Relaxed crystal structures

LiYbF4 (I41/a), relaxed in r2SCAN+rVV10:
{"group": "I4_1/a", "origin": 2, "cell": {"a": 5.088, "c": 10.531}, "sites": [["Li", "4a", 0, 0.25, 0.125], ["Yb", "4b", 0, 0.25, 0.625], ["F", "16f", 0.1688, 0.0284, 0.7919]]}

LiSi (I41/a), relaxed in r2SCAN+rVV10:
{"group": "I4_1/a", "origin": 2, "cell": {"a": 9.299, "c": 5.725}, "sites": [["Li", "16f", 0.0805, 0.8855, 0.0548], ["Si", "16f", 0.1107, 0.9532, 0.5952]]}

LiTiF5 (P4/n), relaxed in r2SCAN+rVV10:
{"group": "P4/n", "origin": 2, "cell": {"a": 6.556, "c": 3.911}, "sites": [["Li", "2a", 0.25, 0.75, 0], ["Ti", "2c", 0.25, 0.25, 0.2875], ["F", "2c", 0.25, 0.25, 0.7646], ["F", "8g", 0.3214, 0.5203, 0.249]]}

NaLi3Mn4F20 (I41/a), relaxed in r2SCAN+rVV10:
{"group": "I4_1/a", "origin": 1, "cell": {"a": 9.483, "c": 14.597}, "sites": [["Na", "4a", 0, 0, 0], ["Li", "4b", 0, 0, 0.5], ["Li", "8e", 0, 0, 0.2426], ["Mn", "16f", 0.2643, 0.2686, 0.0689], ["F", "16f", 0.2957, 0.2554, 0.1941], ["F", "16f", 0.1675, 0.1103, 0.068], ["F", "16f", 0.42, 0.1678, 0.0481], ["F", "16f", 0.3632, 0.4287, 0.0741], ["F", "16f", 0.1033, 0.3659, 0.0851]]}

NaLi3Si4F20 (I41/a), relaxed in r2SCAN:
{"group": "I4_1/a", "origin": 1, "cell": {"a": 9.403, "c": 14.142}, "sites": [["Na", "4a", 0, 0, 0], ["Li", "4b", 0, 0, 0.5], ["Li", "8e", 0, 0, 0.2455], ["Si", "16f", 0.2612, 0.2652, 0.0673], ["F", "16f", 0.2814, 0.2559, 0.1915], ["F", "16f", 0.1612, 0.1227, 0.0683], ["F", "16f", 0.404, 0.1635, 0.0517], ["F", "16f", 0.362, 0.4095, 0.0685], ["F", "16f", 0.1161, 0.3667, 0.0783]]}

Li2Ti2NbF15 (I4/m), relaxed in r2SCAN+rVV10:
{"group": "I4/m", "cell": {"a": 6.543, "c": 11.844}, "sites": [["Li", "4d", 0, 0.5, 0.25], ["Nb", "2a", 0, 0, 0], ["Ti", "4e", 0, 0, 0.3386], ["F", "4e", 0, 0, 0.1674], ["F", "2b", 0, 0, 0.5], ["F", "16i", 0.0777, 0.2683, 0.3284], ["F", "8h", 0.0887, 0.2723, 0]]}

Li4Ti4NbVF30 (I41/a), relaxed in r2SCAN+rVV10:
{"group": "I4_1/a", "origin": 1, "cell": {"a": 9.28, "c": 23.42}, "sites": [["Li", "16f", 0.2479, 0.2493, 0.1248], ["Nb", "4a", 0, 0, 0], ["V", "4b", 0, 0, 0.5], ["Ti", "8e", 0, 0, 0.1711], ["Ti", "8e", 0, 0, 0.3345], ["F", "8e", 0, 0, 0.0845], ["F", "8e", 0, 0, 0.2522], ["F", "8e", 0, 0, 0.4198], ["F", "16f", 0.1717, 0.0963, 0.1654], ["F", "16f", 0.9038, 0.1721, 0.1657], ["F", "16f", 0.1725, 0.0955, 0.3371], ["F", "16f", 0.9044, 0.1728, 0.337], ["F", "16f", 0.1788, 0.0939, 0.0015], ["F", "16f", 0.1669, 0.0865, 0.4995]]}

Li2Ti2MoOF14 (I41/a), relaxed in r2SCAN+rVV10:
{"group": "I4_1/a", "origin": 1, "cell": {"a": 9.263, "c": 23.382}, "sites": [["Li", "16f", 0.2559, 0.2523, 0.1249], ["F", "4a", 0, 0, 0], ["F", "4b", 0, 0, 0.5], ["Ti", "8e", 0, 0, 0.0819], ["O", "8e", 0, 0, 0.1704], ["Mo", "8e", 0, 0, 0.2435], ["F", "8e", 0, 0, 0.3352], ["Ti", "8e", 0, 0, 0.4172], ["F", "16f", 0.171, 0.0986, 0.0864], ["F", "16f", 0.9022, 0.1722, 0.0856], ["F", "16f", 0.1742, 0.0957, 0.4163], ["F", "16f", 0.9053, 0.1755, 0.4169], ["F", "16f", 0.1719, 0.0936, 0.2558], ["F", "16f", 0.9072, 0.1728, 0.2556]]}

Li2CrTi2OF14 (I41/a), relaxed in r2SCAN+rVV10:
{"group": "I4_1/a", "origin": 1, "cell": {"a": 9.24, "c": 23.328}, "sites": [["Li", "16f", 0.2624, 0.2538, 0.1249], ["F", "4a", 0, 0, 0], ["F", "4b", 0, 0, 0.5], ["Ti", "8e", 0, 0, 0.0815], ["O", "8e", 0, 0, 0.1745], ["Cr", "8e", 0, 0, 0.2419], ["F", "8e", 0, 0, 0.3371], ["Ti", "8e", 0, 0, 0.4167], ["F", "16f", 0.1696, 0.0988, 0.0885], ["F", "16f", 0.9015, 0.1708, 0.0874], ["F", "16f", 0.1757, 0.096, 0.4184], ["F", "16f", 0.9049, 0.1772, 0.4187], ["F", "16f", 0.1613, 0.0867, 0.2557], ["F", "16f", 0.9137, 0.1627, 0.2552]]}

Li2Ti2WOF14 (I41/a), relaxed in r2SCAN+rVV10:
{"group": "I4_1/a", "origin": 1, "cell": {"a": 9.271, "c": 23.339}, "sites": [["Li", "16f", 0.2531, 0.2516, 0.125], ["F", "4a", 0, 0, 0], ["F", "4b", 0, 0, 0.5], ["Ti", "8e", 0, 0, 0.0823], ["O", "8e", 0, 0, 0.1695], ["W", "8e", 0, 0, 0.2437], ["F", "8e", 0, 0, 0.334], ["Ti", "8e", 0, 0, 0.4172], ["F", "16f", 0.1717, 0.0982, 0.0856], ["F", "16f", 0.9026, 0.1727, 0.0849], ["F", "16f", 0.1735, 0.0959, 0.4155], ["F", "16f", 0.905, 0.1746, 0.4162], ["F", "16f", 0.173, 0.0939, 0.2552], ["F", "16f", 0.9064, 0.1734, 0.2552]]}

LiCaAl3N4 (I41/a), relaxed in r2SCAN+rVV10:
{"group": "I4_1/a", "origin": 1, "cell": {"a": 11.12, "c": 12.803}, "sites": [["Ca", "16f", 0.7549, 0.7333, 0.0604], ["Li", "16f", 0.0157, 0.8538, 0.3091], ["Al", "16f", 0.0221, 0.8353, 0.0588], ["Al", "16f", 0.0209, 0.8402, 0.5658], ["Al", "16f", 0.0328, 0.8299, 0.8163], ["N", "16f", 0.084, 0.6752, 0.0752], ["N", "16f", 0.0659, 0.6574, 0.3157], ["N", "16f", 0.0613, 0.6704, 0.5566], ["N", "16f", 0.0785, 0.6635, 0.8033]]}

Li2Ti2WOF14 (C2), relaxed in r2SCAN+rVV10:
{"group": "C2", "cell": {"a": 8.584, "b": 4.981, "c": 22.605, "beta": 97}, "sites": [["Ti", "4c", 0.8512, 0.5046, 0.0558], ["Li", "4c", 0.0458, 0.0088, 0.1488], ["W", "4c", 0.7561, 0.0146, 0.247], ["Li", "4c", 0.9579, 0.4969, 0.351], ["Ti", "4c", 0.1493, 0, 0.4442], ["F", "2a", 0, 0.6133, 0], ["F", "4c", 0.3037, 0.7004, 0.0003], ["F", "4c", 0.7012, 0.3808, 0.0973], ["F", "4c", 1.0103, 0.3243, 0.0964], ["F", "4c", 0.3832, 0.3114, 0.0967], ["O", "4c", 0.8871, 0.1261, 0.2014], ["F", "4c", 0.5809, 0.1767, 0.2025], ["F", "4c", 0.2109, 0.1936, 0.2037], ["F", "4c", 0.0989, 0.3795, 0.2971], ["F", "4c", 0.4021, 0.3253, 0.2996], ["F", "4c", 0.7741, 0.307, 0.2994], ["F", "4c", 0.8003, 0.6222, 0.4033], ["F", "4c", 0.4913, 0.6797, 0.4027], ["F", "4c", 0.1171, 0.6925, 0.4035], ["F", "2b", 0, 0.8934, 0.5], ["F", "4c", 0.3041, 0.8044, 0.5004]]}

Li2Ti2WOF14 (Cc), relaxed in r2SCAN+rVV10:
{"group": "Cc", "cell": {"a": 8.644, "b": 5.016, "c": 22.251, "beta": 97.33}, "sites": [["W", "4a", 0.8477, 0.2352, -0.042], ["Li", "4a", 0.0621, 0.7537, 0.1526], ["Ti", "4a", 0.7268, 0.7533, 0.1494], ["Li", "4a", 0.9207, 0.2536, 0.2353], ["Ti", "4a", 0.1202, 0.759, 0.342], ["O", "4a", 0.9788, 0.1561, -0.0938], ["F", "4a", 0.3598, 0.4328, 0.0021], ["F", "4a", 0.6848, 0.3799, -0.0053], ["F", "4a", 0.7014, 0.0616, 0.1059], ["F", "4a", 0.0645, 0.0801, 0.1055], ["F", "4a", 0.3741, 0.1167, 0.1065], ["F", "4a", 0.8997, 0.9061, 0.2013], ["F", "4a", 0.5893, 0.911, 0.2009], ["F", "4a", 0.241, 0.9434, 0.2012], ["F", "4a", 0.0926, 0.0695, 0.3061], ["F", "4a", 0.4672, 0.068, 0.3046], ["F", "4a", 0.7798, 0.1289, 0.3089], ["F", "4a", 0.787, 0.4536, 0.4042], ["F", "4a", 0.4881, 0.0708, 0.5065], ["F", "4a", 0.1774, 0.4472, 0.4056]]}
